Relaxed structures from a DFT study of interstitial H near the interface of HfO2 on Si(001)

They can include metastable forms and reference structures, such as a clean host or a free molecule. Learned potentials proposed many of the starting structures, and made any amorphous part.

A periodic cell (H5Hf39O90Si104, charge -1), relaxed in r2SCAN:
238
Lattice="10.8885 0 0 0 10.8885 0 -0.3885 -0.5417 31.6355" pbc="T T T"
O 1.413 9.382 0.148
O 6.595 9.649 0.073
O 1.231 4.176 0.307
Si 7.691 8.415 0.407
Si 0.208 10.474 0.386
Si 5.505 10.807 0.549
Si 2.428 3.078 0.566
Si 5.875 4.979 0.731
Si 0.012 5.216 0.66
Si 2.478 8.257 0.684
Si 7.511 3.199 0.773
Si 1.258 1.322 1.685
Si 9.397 9.481 1.718
Si 4.024 4.105 1.936
Si 6.737 6.812 1.9
Si 3.998 9.55 1.889
Si 6.649 1.391 1.967
Si 9.352 4.058 1.959
Si 1.203 6.781 1.955
Si 2.593 0.036 3.183
Si 8.109 -0.008 3.165
Si 10.769 2.621 3.164
Si 5.328 8.149 3.236
Si 10.695 8.166 3.217
Si 5.268 2.697 3.334
Si 2.636 5.462 3.267
Si 8.089 5.5 3.315
Si 1.238 4.04 4.535
Si 1.207 9.546 4.538
Si 6.716 9.532 4.543
Si 3.91 1.338 4.643
Si 9.421 1.325 4.584
Si 6.671 4.103 4.61
Si 3.956 6.827 4.627
Si 9.429 6.829 4.666
Si 5.33 -0.024 5.926
Si 8.045 2.71 5.926
Si 10.798 5.417 5.936
Si 2.562 8.186 5.931
Si 10.757 -0.018 5.955
Si 2.564 2.72 5.966
Si 5.306 5.45 5.975
Si 8.032 8.189 5.961
Si 1.208 1.358 7.311
Si 6.673 1.352 7.299
Si 3.936 4.081 7.325
Si 9.406 4.074 7.28
Si 1.238 6.795 7.314
Si 6.671 6.824 7.308
Si 3.948 9.522 7.284
Si 9.389 9.528 7.331
Si 2.588 -0.003 8.632
Si 8.046 5.449 8.623
Si 8.019 -0.004 8.685
Si 5.305 2.708 8.666
Si 10.743 2.723 8.661
Si 2.586 5.441 8.696
Si 10.742 8.147 8.671
Si 5.287 8.161 8.657
Si 3.915 1.346 10.018
Si 9.387 1.375 10.022
Si 1.205 4.069 10.045
Si 6.685 4.106 9.981
Si 3.96 6.802 10.046
Si 9.38 6.779 10.032
Si 1.238 9.525 9.993
Si 6.627 9.517 10.032
Si -0.111 0.011 11.342
Si 8.037 2.772 11.35
Si 5.248 -0.013 11.388
Si 2.564 2.698 11.401
Si 5.328 5.421 11.381
Si 10.741 5.432 11.412
Si 7.965 8.11 11.368
Si 2.58 8.172 11.371
Si 6.598 1.453 12.63
Si 9.37 9.517 12.593
Si 3.955 4.06 12.726
Si 1.254 6.794 12.732
Si 1.207 1.346 12.794
Si 9.377 4.084 12.796
Si 6.639 6.752 12.813
Si 3.896 9.508 12.79
Si 7.995 0.065 13.812
Si 10.696 8.166 13.966
Si 5.285 2.722 14.131
Si 2.659 5.436 14.096
Si 5.226 8.106 14.142
Si 2.552 -0.01 14.19
Si -0.119 2.748 14.165
Si 8.008 5.391 14.211
Si 6.68 9.62 15.153
Si 9.245 1.346 15.299
Si 9.469 6.788 15.423
Si 1.128 9.441 15.429
Si 3.965 1.335 15.549
Si 1.315 4.114 15.506
Si 6.602 4.048 15.61
Si 3.93 6.749 15.639
Si 8.096 8.36 16.436
Si 10.331 -0.264 16.547
Si 5.539 0.018 16.741
Si 0.346 5.882 16.719
Si 1.986 7.638 16.656
Si 7.686 2.316 16.789
Si 2.903 2.979 16.881
Si 5.139 5.224 17.103
O 9.174 9.508 17.171
O 6.63 1.136 17.315
O 6.949 7.675 17.318
O 4.016 4.045 17.532
O 4.96 9.946 17.947
O 10.582 0.451 18.002
H 8.386 2.856 17.978
H 2.16 8.066 18.059
O 0.015 5.414 18.222
O 2.339 2.32 18.259
O 5.723 5.767 18.531
Hf 5.96 8.006 19.056
Hf 9.221 10.244 19.271
O 7.708 9.001 19.382
Hf 1.006 1.405 19.469
O 3.888 7.892 19.54
O 1.653 10.296 19.497
Hf 3.643 9.989 19.69
O 8.084 0.909 19.833
O 10.554 2.824 19.763
O 8.594 6.157 19.809
O 4.29 1.052 20.01
O 5.945 3.01 20.019
Hf 10.128 4.852 19.969
O 10.13 8.731 20.192
Hf 3.907 3.2 20.268
Hf 6.828 4.957 20.442
O 2.488 4.596 20.482
O 8.501 3.784 20.633
O 5.467 9.712 20.587
Hf 6.255 0.885 20.735
O 6.531 7.129 20.737
O 10.475 0.366 20.78
O 2.091 1.99 21.05
O 4.821 5.049 21.07
Hf 3.29 6.583 21.111
Hf 8.427 7.841 21.14
Hf 9.209 2.021 21.355
Hf 0.792 9.542 21.449
O 0.348 5.253 21.531
O 1.485 7.64 21.545
O 2.86 10.08 21.625
O 7.595 9.898 21.863
O 7.308 1.948 22.111
O 4.406 7.696 22.246
O 3.978 2.913 22.313
Hf 1.653 3.771 22.45
O 9.089 6.294 22.376
O 6.9 4.959 22.472
O 5.298 0.471 22.622
O -0.259 2.758 22.596
Hf 3.271 0.853 22.667
O 10.021 8.649 22.669
Hf 5.693 9.078 22.709
O 3.046 5.526 22.911
Hf 0.108 6.754 22.961
O 7.394 7.959 23.238
Hf 5.056 4.521 23.25
O 9.103 0.752 23.41
O 0.824 10.359 23.384
O 1.94 1.951 23.622
Hf 8.585 9.704 23.703
Hf 6.852 1.472 24.036
O 0.59 5.068 24
Hf 7.811 6.026 24.017
Hf 0.127 1.347 24.115
H 2.279 3.905 24.173
O 6.157 3.251 24.297
O 3.281 -0.33 24.397
O 1.567 7.605 24.356
O 6.651 10.339 24.447
O 5.739 6.01 24.482
O 4.963 8.562 24.709
O 9.823 6.703 24.82
Hf 2.506 5.72 24.887
O 3.933 4.26 25.239
O 8.474 4.423 25.224
Hf 1.626 9.482 25.186
O 5.114 1.367 25.516
O 0.185 2.807 25.505
Hf 10.414 4.76 25.745
O 8.854 9.608 25.69
O 0.762 0.356 25.834
O 8.002 1.49 25.776
Hf 4.807 10.28 25.786
O 7.565 7.038 25.885
Hf 5.566 7.227 26.079
O 3.55 6.74 26.421
Hf 4.363 2.907 26.537
O 1.33 5.445 26.544
Hf 9.343 7.744 26.561
O 0.317 8.658 26.72
O 3.094 9.416 26.699
Hf 7.76 3.267 26.843
O 5.935 4.148 26.936
O 6.171 9.207 27.034
Hf 7.985 -0.124 27.285
Hf 0.453 1.805 27.341
O 9.742 3.361 27.35
O 2.451 2.675 27.372
O 9.85 5.979 27.511
O 4.435 0.386 27.899
O 9.804 0.465 27.864
O 7.072 1.708 28.014
Hf 2.219 6.569 28.02
O 5.993 6.751 28.135
O 8.848 8.886 28.213
O 1.413 0.178 28.55
Hf 3.08 9.87 28.626
O 3.601 5.277 28.689
Hf -0.097 9.683 28.656
O 4.696 2.959 28.798
O 7.805 4.342 28.76
Hf 5.82 4.892 28.881
O 1.652 8.389 28.923
Hf 10.026 4.6 29.02
O 0.468 2.937 29.11
O 6.938 -0.424 29.16
Hf 2.429 3.607 29.186
O 1.131 5.332 29.204
Hf 6.399 8.505 29.152
Hf 5.598 1.149 29.277
O 4.466 8.682 29.411
O 7.494 7.397 30.51
O 10.219 10.184 30.51
O 2.755 2.417 30.754
O 5.373 4.864 30.814
O 4.663 0.215 30.858
H 7.347 2.277 30.949
O 9.766 5.102 30.935
H 2.74 7.025 31.173

A periodic cell (H5Hf39O90Si104, charge -1), relaxed in r2SCAN:
238
Lattice="10.8885 0 0 0 10.8885 0 -0.3885 -0.5417 31.6355" pbc="T T T"
O 6.472 9.549 0.012
O 1.343 9.368 0.176
O 1.148 4.128 0.313
Si 7.65 8.392 0.403
Si 0.164 10.491 0.406
Si 2.378 3.07 0.544
Si 5.361 10.704 0.455
Si 10.847 5.199 0.649
Si 7.45 3.206 0.722
Si 5.844 5.024 0.695
Si 2.399 8.23 0.699
Si 1.226 1.321 1.698
Si 9.332 9.495 1.705
Si 6.538 1.362 1.836
Si 9.287 4.048 1.94
Si 3.976 4.132 1.887
Si 6.707 6.809 1.921
Si 3.924 9.511 1.904
Si 1.131 6.758 1.963
Si 8.014 0.005 3.109
Si 2.544 0.028 3.191
Si 10.717 2.622 3.15
Si 5.284 8.137 3.242
Si 10.63 8.167 3.205
Si 5.214 2.69 3.263
Si 2.59 5.455 3.256
Si 8.049 5.487 3.32
Si 9.349 1.323 4.548
Si 1.192 4.035 4.524
Si 1.153 9.535 4.531
Si 6.667 9.539 4.528
Si 3.876 1.344 4.618
Si 6.618 4.078 4.58
Si 3.905 6.816 4.623
Si 9.386 6.825 4.663
Si 5.289 -0.017 5.914
Si 10.693 -0.02 5.928
Si 2.523 2.715 5.949
Si 7.997 2.704 5.911
Si 10.762 5.417 5.929
Si 2.516 8.181 5.925
Si 7.985 8.19 5.947
Si 5.261 5.431 5.956
Si 6.635 1.348 7.293
Si 1.16 1.351 7.286
Si 3.894 4.071 7.316
Si 9.365 4.071 7.264
Si 1.2 6.79 7.311
Si 6.628 6.815 7.287
Si 3.907 9.522 7.269
Si 9.346 9.523 7.321
Si 2.546 -0.004 8.615
Si 10.706 2.72 8.645
Si 8.009 5.448 8.609
Si 5.25 8.156 8.641
Si 7.982 -0.008 8.679
Si 5.268 2.704 8.659
Si 2.551 5.436 8.691
Si 10.705 8.146 8.663
Si 3.879 1.339 10.008
Si 9.357 1.372 10.012
Si 1.171 4.063 10.036
Si 6.653 4.103 9.971
Si 3.929 6.798 10.036
Si 9.345 6.774 10.023
Si 1.207 9.523 9.983
Si 6.592 9.509 10.023
Si -0.138 0.011 11.334
Si 8.009 2.77 11.34
Si 5.217 -0.017 11.382
Si 2.534 2.693 11.394
Si 5.3 5.418 11.373
Si 10.71 5.429 11.404
Si 7.937 8.108 11.362
Si 2.554 8.173 11.361
Si 6.575 1.448 12.624
Si 9.346 9.517 12.585
Si 3.932 4.052 12.718
Si 1.23 6.796 12.718
Si 1.185 1.339 12.792
Si 9.351 4.077 12.791
Si 6.613 6.749 12.806
Si 3.871 9.503 12.789
Si 7.979 0.066 13.81
Si 10.68 8.172 13.958
Si 5.264 2.714 14.129
Si 2.638 5.44 14.078
Si 5.21 8.105 14.143
Si 2.53 -0.015 14.194
Si -0.14 2.741 14.161
Si 7.983 5.388 14.203
Si 6.671 9.617 15.152
Si 9.234 1.336 15.308
Si 9.452 6.79 15.403
Si 1.106 9.44 15.44
Si 1.302 4.116 15.486
Si 3.956 1.319 15.555
Si 6.582 4.044 15.607
Si 3.907 6.742 15.632
Si 8.092 8.358 16.437
Si 10.305 -0.278 16.575
Si 0.326 5.882 16.693
Si 1.972 7.634 16.661
Si 5.54 0.003 16.757
Si 7.673 2.315 16.787
Si 2.887 2.978 16.858
Si 5.119 5.221 17.102
O 9.161 9.492 17.197
O 6.623 1.135 17.314
O 6.937 7.653 17.295
O 4.004 4.029 17.546
O 10.558 0.427 18.036
H 8.374 2.859 17.975
O 4.998 9.906 17.957
H 2.16 8.044 18.069
O 2.281 2.328 18.218
O -0.039 5.417 18.191
O 5.696 5.777 18.527
Hf 5.964 8.033 19.027
Hf 9.209 10.242 19.344
O 7.728 8.962 19.361
Hf 0.986 1.418 19.463
O 3.909 7.941 19.575
O 1.671 10.318 19.553
O 10.554 2.859 19.763
O 8.55 6.158 19.801
Hf 3.678 10.053 19.76
O 8.043 0.91 19.875
O 4.322 1.112 19.853
Hf 10.084 4.876 19.937
O 5.954 3.051 20.016
Hf 3.905 3.212 20.192
O 10.129 8.759 20.309
O 2.48 4.628 20.428
Hf 6.814 4.981 20.441
O 8.477 3.789 20.603
O 5.528 9.78 20.607
O 6.506 7.154 20.741
O 10.48 0.406 20.799
Hf 6.206 0.991 20.767
O 2.087 2.063 21.009
O 4.812 5.09 21.059
Hf 3.344 6.657 21.133
Hf 8.392 7.852 21.158
Hf 9.185 2.038 21.36
O 0.333 5.319 21.491
Hf 0.89 9.623 21.499
O 1.543 7.685 21.567
O 2.968 10.158 21.67
O 7.74 9.828 21.828
O 7.311 1.98 22.182
O 4.044 2.909 22.203
Hf 1.615 3.858 22.231
O 4.426 7.713 22.331
O 9.155 6.35 22.391
O 6.912 4.924 22.489
O 5.274 0.479 22.631
O 10.571 2.882 22.561
Hf 5.748 9.136 22.72
Hf 3.234 0.954 22.909
O 3.003 5.472 22.888
O 10.25 8.739 22.855
Hf 0.175 6.787 22.98
Hf 5.009 4.526 23.204
O 7.448 7.945 23.235
O 1.077 -0.206 23.297
O 9.179 0.771 23.403
O 1.903 2.332 23.583
Hf 8.668 9.717 23.709
O 0.853 5.058 24.041
Hf 7.865 5.997 24.011
Hf 6.92 1.446 24.133
Hf 0.154 1.506 24.087
O 1.643 7.759 24.337
O 6.763 10.32 24.322
O 5.924 3.151 24.381
O 3.345 -0.322 24.544
H 3.878 1.923 24.501
O 5.789 5.956 24.513
O 9.947 6.66 24.826
O 5.059 8.576 24.753
Hf 2.605 6.019 24.932
O 3.709 4.339 24.995
O 8.547 4.404 25.23
Hf 1.673 9.585 25.295
O 0.288 2.872 25.555
O 8.89 9.603 25.708
O 0.742 0.417 25.787
O 5.567 1.158 25.832
O 8.161 1.516 25.793
Hf 10.519 4.798 25.765
O 7.685 7.029 25.843
Hf 4.826 10.218 25.939
Hf 4.377 2.841 26.064
Hf 5.705 7.214 26.088
O 1.43 5.652 26.541
O 3.675 6.837 26.472
Hf 9.434 7.766 26.573
O 0.377 8.707 26.747
O 3.071 9.472 26.828
Hf 7.805 3.251 26.897
O 5.879 3.984 26.93
O 6.266 9.145 27.063
Hf 8.042 -0.143 27.334
O 2.641 2.638 27.298
Hf 0.509 1.81 27.36
O 9.81 3.375 27.378
O 9.932 5.985 27.513
O 9.865 0.474 27.878
O 4.502 0.311 27.994
O 7.197 1.665 28.104
Hf 2.376 6.649 28.117
O 6.138 6.672 28.094
O 8.94 8.88 28.222
O 1.463 0.199 28.564
O 7.838 4.319 28.73
O 3.718 5.261 28.668
Hf -0.038 9.699 28.704
Hf 3.147 9.913 28.844
Hf 5.853 4.814 28.881
Hf 10.175 4.617 29.011
O 1.66 8.432 29.023
O 4.811 2.927 29.14
O 0.621 2.964 29.06
Hf 2.623 3.557 29.116
O 1.26 5.344 29.186
Hf 6.381 8.419 29.159
O 6.97 10.371 29.208
Hf 5.681 1.125 29.311
O 4.4 8.403 29.255
O 7.53 7.386 30.518
O 10.219 10.25 30.528
O 4.43 -0.064 30.675
O 2.714 2.383 30.75
O 5.428 5.039 30.819
H 7.356 2.31 30.907
O 9.78 5.113 30.899
H 2.675 7.011 31.189

A periodic cell (H5Hf39O90Si104, charge +1), relaxed in r2SCAN:
238
Lattice="10.8885 0 0 0 10.8885 0 -0.3885 -0.5417 31.6355" pbc="T T T"
O 1.313 9.337 0.146
O 1.196 4.136 0.254
Si 7.622 8.354 0.369
Si 0.154 10.476 0.408
Si 5.333 10.675 0.423
Si 2.41 3.06 0.532
Si 7.439 3.16 0.719
Si 5.824 4.957 0.719
Si -0.008 5.173 0.673
Si 2.375 8.207 0.68
Si 1.239 1.302 1.676
Si 9.312 9.46 1.677
Si 6.525 1.313 1.817
Si 9.302 4.001 1.916
Si 3.971 4.091 1.922
Si 6.692 6.774 1.891
Si 3.913 9.476 1.882
Si 1.143 6.734 1.978
Si 8.004 -0.038 3.096
Si 10.726 2.585 3.142
Si 2.546 0.001 3.176
Si 5.28 8.104 3.225
Si 10.618 8.139 3.194
Si 5.215 2.637 3.269
Si 2.59 5.426 3.275
Si 8.052 5.45 3.288
Si 9.35 1.283 4.531
Si 1.19 3.999 4.528
Si 1.15 9.507 4.515
Si 6.663 9.499 4.521
Si 3.876 1.299 4.623
Si 6.627 4.041 4.564
Si 3.914 6.787 4.625
Si 9.381 6.786 4.648
Si 5.292 -0.058 5.915
Si 10.695 -0.054 5.919
Si 2.526 2.679 5.949
Si 8.005 2.67 5.898
Si 5.272 5.395 5.948
Si 10.759 5.384 5.924
Si 2.517 8.154 5.915
Si 7.986 8.152 5.939
Si 1.162 1.314 7.283
Si 6.643 1.313 7.284
Si 3.903 4.037 7.31
Si 9.368 4.034 7.261
Si 1.204 6.758 7.303
Si 6.635 6.778 7.285
Si 3.91 9.485 7.269
Si 9.351 9.486 7.311
Si 2.551 -0.037 8.614
Si 10.714 2.687 8.642
Si 8.016 5.412 8.608
Si 5.256 8.119 8.637
Si 7.992 -0.041 8.671
Si 5.279 2.671 8.654
Si 2.56 5.405 8.682
Si 10.713 8.114 8.658
Si 3.887 1.307 10.003
Si 9.366 1.337 10.01
Si 1.182 4.03 10.03
Si 6.662 4.068 9.973
Si 9.356 6.739 10.018
Si 3.938 6.762 10.035
Si 1.216 9.487 9.985
Si 6.602 9.475 10.015
Si -0.126 -0.02 11.335
Si 8.023 2.737 11.342
Si 5.227 -0.051 11.374
Si 2.547 2.664 11.39
Si 5.309 5.384 11.376
Si 10.725 5.397 11.401
Si 2.567 8.138 11.363
Si 7.947 8.074 11.355
Si 6.583 1.415 12.618
Si 9.358 9.48 12.579
Si 3.939 4.02 12.725
Si 1.245 6.758 12.722
Si 1.2 1.312 12.791
Si 9.372 4.046 12.792
Si 6.628 6.715 12.805
Si 3.887 9.47 12.788
Si 7.99 0.032 13.798
Si 10.695 8.138 13.954
Si 5.279 2.684 14.129
Si 2.648 5.403 14.097
Si 5.224 8.069 14.142
Si 2.549 -0.042 14.191
Si -0.116 2.716 14.169
Si 8.004 5.358 14.203
Si 6.69 9.58 15.147
Si 9.242 1.308 15.288
Si 9.48 6.752 15.408
Si 1.127 9.407 15.428
Si 1.318 4.084 15.529
Si 3.976 1.288 15.562
Si 6.606 4.01 15.605
Si 3.925 6.71 15.644
Si 8.125 8.33 16.424
Si 10.327 10.59 16.541
Si 5.571 -0.026 16.747
Si 0.342 5.862 16.729
Si 1.988 7.611 16.667
Si 7.695 2.28 16.783
Si 2.933 2.952 16.883
Si 5.159 5.192 17.103
O 9.183 9.479 17.203
O 6.655 1.091 17.338
O 6.996 7.637 17.33
O 4.062 3.99 17.605
O 10.578 0.434 18.006
H 8.401 2.823 17.97
O 5.024 9.878 17.971
H 2.166 8.048 18.07
O -0.025 5.436 18.249
O 2.38 2.316 18.292
O 5.744 5.755 18.536
Hf 5.972 8.002 19.008
Hf 9.212 10.24 19.292
Hf 0.973 1.403 19.412
O 7.701 8.996 19.405
O 1.677 10.309 19.532
O 3.91 7.909 19.58
Hf 3.686 10.016 19.692
O 10.613 2.887 19.808
O 8.083 0.916 19.887
O 4.353 1.079 19.899
O 8.571 6.174 19.852
O 5.989 3.035 20.023
Hf 10.118 4.899 19.992
Hf 3.965 3.174 20.09
O 10.102 8.769 20.309
O 2.485 4.56 20.38
Hf 6.824 4.978 20.43
O 5.479 9.752 20.644
O 8.509 3.799 20.651
O 6.504 7.146 20.743
O 10.482 0.401 20.762
Hf 6.249 0.911 20.778
O 2.079 1.945 21.032
O 4.804 5.089 21.031
Hf 3.334 6.64 21.127
Hf 8.365 7.867 21.161
Hf 9.208 2.029 21.374
Hf 0.864 9.626 21.452
O 0.384 5.303 21.582
O 1.514 7.687 21.565
O 2.954 10.102 21.629
O 7.631 9.908 21.88
Hf 1.695 3.766 22.11
O 7.317 1.955 22.2
O 4 2.922 22.165
O 4.407 7.676 22.342
O 9.159 6.365 22.418
O -0.212 2.843 22.541
O 6.885 4.945 22.492
O 5.232 0.51 22.648
Hf 3.197 0.899 22.735
Hf 5.697 9.128 22.749
O 2.985 5.45 22.911
O 10.208 8.74 22.863
Hf 0.177 6.83 22.989
O 1.077 -0.194 23.246
Hf 4.975 4.557 23.184
O 7.419 7.966 23.233
O 9.245 0.783 23.394
O 2.036 2.329 23.665
Hf 8.617 9.781 23.71
Hf 7.839 6.003 23.997
Hf 0.204 1.509 24.083
Hf 6.767 1.507 24.11
O 0.935 4.902 24.179
O 1.639 7.738 24.335
O 5.861 3.231 24.376
O 6.688 10.369 24.396
O 3.302 -0.206 24.496
H 1.283 4.013 24.451
O 5.721 6.002 24.512
O 10.011 6.621 24.846
O 4.969 8.611 24.756
Hf 2.715 6.1 24.998
O 3.619 4.285 25.098
O 8.54 4.432 25.246
Hf 1.65 9.618 25.264
O 0.274 2.914 25.556
O 5.164 1.329 25.653
O 8.857 9.633 25.701
O 0.733 0.444 25.786
O 7.99 1.536 25.768
O 7.704 7.062 25.804
Hf 10.469 4.85 25.885
Hf 4.758 10.28 25.921
Hf 5.74 7.287 26.096
Hf 4.406 3.027 26.38
O 1.457 5.777 26.547
O 3.736 6.885 26.526
Hf 9.44 7.818 26.571
O 0.351 8.761 26.701
O 3.026 9.521 26.787
Hf 7.815 3.279 26.905
O 5.972 4.187 26.891
O 6.24 9.208 27.047
Hf 8.012 -0.134 27.33
O 2.532 2.708 27.337
Hf 0.503 1.843 27.38
O 9.798 3.414 27.389
O 9.903 6.026 27.554
O 9.826 0.523 27.861
O 4.504 0.298 27.97
O 7.116 1.687 28.05
O 6.163 6.736 28.1
Hf 2.409 6.716 28.169
O 8.924 8.917 28.212
O 1.441 0.249 28.552
O 3.72 5.284 28.668
Hf -0.071 9.752 28.716
O 4.761 2.944 28.758
O 7.842 4.318 28.771
Hf 3.114 9.951 28.846
Hf 5.88 4.895 28.895
O 1.613 8.493 29.003
O 0.563 2.995 29.103
Hf 10.141 4.65 29.075
O 6.929 -0.467 29.201
Hf 2.549 3.626 29.158
O 1.244 5.389 29.182
O 4.302 8.359 29.168
Hf 6.309 8.468 29.198
Hf 5.643 1.16 29.303
O 7.46 7.336 30.468
O 10.21 10.272 30.526
O 4.39 -0.099 30.62
O 2.799 2.419 30.734
O 5.358 4.862 30.797
H 7.249 2.284 30.867
O 9.79 5.144 30.943
H 2.639 6.994 31.154
O 6.044 8.973 31.544

A periodic cell (H5Hf39O90Si104, charge -1), relaxed in r2SCAN:
238
Lattice="10.8885 0 0 0 10.8885 0 -0.3885 -0.5417 31.6355" pbc="T T T"
O 6.459 9.563 0.006
O 1.301 9.373 0.179
O 1.166 4.139 0.303
Si 7.609 8.376 0.407
Si 0.115 10.487 0.426
Si 2.389 3.071 0.547
Si 5.342 10.712 0.465
Si 7.438 3.172 0.747
Si 5.821 4.966 0.718
Si 10.846 5.188 0.657
Si 2.361 8.234 0.698
Si 1.212 1.317 1.689
Si 9.301 9.468 1.72
Si 6.522 1.341 1.865
Si 9.284 4.029 1.941
Si 3.962 4.107 1.928
Si 6.67 6.786 1.911
Si 3.902 9.502 1.899
Si 1.116 6.751 1.973
Si 7.995 -0.019 3.128
Si 2.526 0.019 3.188
Si 10.71 2.607 3.157
Si 5.259 8.121 3.24
Si 10.609 8.149 3.218
Si 5.201 2.665 3.294
Si 2.571 5.447 3.27
Si 8.03 5.471 3.309
Si 1.178 4.021 4.535
Si 1.138 9.523 4.533
Si 6.646 9.515 4.536
Si 3.856 1.319 4.634
Si 9.34 1.305 4.552
Si 6.61 4.064 4.588
Si 3.891 6.804 4.633
Si 9.364 6.802 4.668
Si 5.274 -0.039 5.925
Si 10.683 -0.034 5.934
Si 7.99 2.689 5.916
Si 10.745 5.4 5.936
Si 2.503 8.171 5.93
Si 2.51 2.701 5.959
Si 5.253 5.419 5.963
Si 7.97 8.171 5.954
Si 1.149 1.336 7.294
Si 6.626 1.331 7.295
Si 3.887 4.057 7.321
Si 9.356 4.052 7.274
Si 1.188 6.776 7.315
Si 6.618 6.799 7.298
Si 3.897 9.504 7.28
Si 9.335 9.507 7.323
Si 2.539 -0.016 8.622
Si 8.003 5.433 8.616
Si 7.976 -0.022 8.683
Si 5.264 2.69 8.662
Si 10.7 2.705 8.654
Si 2.545 5.424 8.694
Si 5.243 8.141 8.651
Si 10.697 8.134 8.667
Si 3.875 1.327 10.011
Si 9.351 1.355 10.02
Si 1.168 4.048 10.041
Si 6.648 4.087 9.976
Si 3.924 6.782 10.044
Si 9.342 6.76 10.027
Si 1.202 9.508 9.987
Si 6.589 9.495 10.028
Si -0.137 -0.003 11.34
Si 8.007 2.758 11.346
Si 5.214 -0.029 11.384
Si 2.536 2.683 11.399
Si 5.299 5.403 11.38
Si 10.711 5.417 11.407
Si 7.936 8.093 11.366
Si 2.55 8.161 11.365
Si 6.571 1.437 12.625
Si 9.351 9.497 12.588
Si 3.932 4.041 12.728
Si 1.233 6.779 12.724
Si 1.187 1.329 12.795
Si 9.353 4.068 12.793
Si 6.615 6.732 12.812
Si 3.869 9.491 12.791
Si 7.983 0.053 13.797
Si 10.684 8.149 13.965
Si 5.268 2.706 14.137
Si 2.646 5.433 14.092
Si 5.206 8.088 14.14
Si 2.536 -0.023 14.197
Si -0.131 2.739 14.161
Si 7.991 5.377 14.213
Si 6.679 9.595 15.13
Si 9.238 1.33 15.284
Si 9.465 6.769 15.424
Si 1.117 9.419 15.433
Si 1.308 4.111 15.498
Si 3.961 1.312 15.563
Si 6.591 4.033 15.617
Si 3.923 6.731 15.65
Si 8.09 8.341 16.428
Si 10.313 10.604 16.538
Si 5.559 -0.017 16.73
Si 0.338 5.868 16.734
Si 1.984 7.624 16.671
Si 7.688 2.298 16.781
Si 2.899 2.979 16.871
Si 5.145 5.214 17.129
O 9.152 9.501 17.158
O 6.642 1.109 17.298
O 6.945 7.638 17.298
O 4.016 4.031 17.559
O 5.025 9.876 17.921
O 10.57 0.434 17.987
H 8.391 2.833 17.971
H 2.183 8.053 18.073
O 2.284 2.344 18.23
O 0.003 5.399 18.235
O 5.735 5.755 18.557
Hf 6.028 7.979 19.077
Hf 9.202 10.241 19.286
Hf 0.974 1.408 19.448
O 7.774 8.912 19.37
O 1.709 10.316 19.471
O 3.961 7.884 19.585
O 10.54 2.837 19.747
Hf 3.719 9.994 19.676
O 8.578 6.117 19.807
O 8.014 0.896 19.856
O 4.296 1.086 19.852
O 5.957 3.051 19.966
Hf 10.11 4.843 19.984
O 10.19 8.72 20.148
Hf 3.92 3.21 20.2
O 2.502 4.601 20.488
Hf 6.852 4.967 20.486
O 5.593 9.767 20.559
O 10.431 0.369 20.682
Hf 6.177 0.982 20.713
O 8.501 3.771 20.69
O 6.586 7.144 20.815
O 2.108 2.026 21.006
O 4.84 5.062 21.095
Hf 3.396 6.645 21.187
Hf 8.514 7.871 21.193
Hf 0.907 9.533 21.327
Hf 9.163 1.975 21.371
O 0.356 5.234 21.559
O 1.564 7.591 21.597
O 3.041 9.963 21.556
O 7.856 9.771 21.844
O 7.209 1.987 22.128
O 4.057 2.852 22.218
Hf 1.674 3.773 22.29
O 9.153 6.268 22.406
O 4.495 7.689 22.357
O -0.204 2.761 22.523
O 6.904 4.874 22.544
O 5.219 0.407 22.62
O 1.138 0.053 22.737
Hf 3.129 0.802 22.714
O 10.22 8.643 22.674
Hf 5.862 9.107 22.699
O 3.045 5.421 22.959
Hf 0.166 6.729 22.995
Hf 5.012 4.478 23.248
O 9.086 0.911 23.313
O 7.523 7.934 23.337
O 2.053 2.25 23.697
Hf 8.829 9.793 23.794
Hf 0.186 1.387 24.015
Hf 6.798 1.415 24.033
Hf 7.835 5.989 24.016
O 0.86 4.98 24.087
O 6.836 10.326 24.238
O 1.598 7.697 24.396
O 3.071 -0.365 24.498
O 5.915 3.163 24.478
O 5.687 5.985 24.501
O 5.03 8.649 24.741
O -0.227 10.356 24.736
O 9.916 6.623 24.866
Hf 2.614 5.953 24.966
O 3.647 4.208 25.108
O 8.569 4.334 25.206
Hf 1.438 9.478 25.363
O 5.071 1.195 25.555
O 0.2 2.682 25.567
O 7.944 1.423 25.784
Hf 10.518 4.71 25.762
O 8.591 9.407 25.801
O 7.606 6.838 25.937
Hf 4.56 10.204 25.913
H 1.348 0.573 26.097
Hf 5.658 7.259 26.08
Hf 4.407 2.922 26.344
O 3.657 6.825 26.488
O 1.406 5.616 26.563
Hf 9.307 7.672 26.631
Hf 7.796 3.214 26.833
O 5.935 4.114 26.91
O 0.262 8.634 26.856
O 2.935 9.419 26.895
O 6.115 9.181 27.077
Hf 7.939 -0.218 27.306
Hf 0.49 1.782 27.442
O 2.524 2.686 27.356
O 9.769 3.305 27.39
O 9.891 5.896 27.519
O 9.844 0.382 27.746
O 4.396 0.308 27.979
O 7.058 1.657 28.032
Hf 2.311 6.652 28.13
O 6.077 6.71 28.123
O 8.832 8.824 28.293
O 1.365 0.178 28.676
O 7.823 4.285 28.748
O 3.672 5.297 28.698
Hf -0.137 9.656 28.748
O 4.723 2.939 28.814
Hf 5.859 4.855 28.871
Hf 3.058 9.896 28.884
Hf 10.079 4.574 29.03
O 0.549 2.943 29.123
Hf 2.54 3.613 29.149
O 1.588 8.415 29.077
O 6.884 -0.483 29.209
O 1.196 5.339 29.193
Hf 6.309 8.444 29.19
Hf 5.586 1.132 29.275
O 4.334 8.419 29.326
O 7.441 7.339 30.523
O 10.116 10.242 30.562
O 4.403 -0.032 30.698
O 2.768 2.428 30.76
O 5.367 4.858 30.802
H 7.28 2.284 30.915
O 9.751 5.108 30.923
H 2.629 7.009 31.187
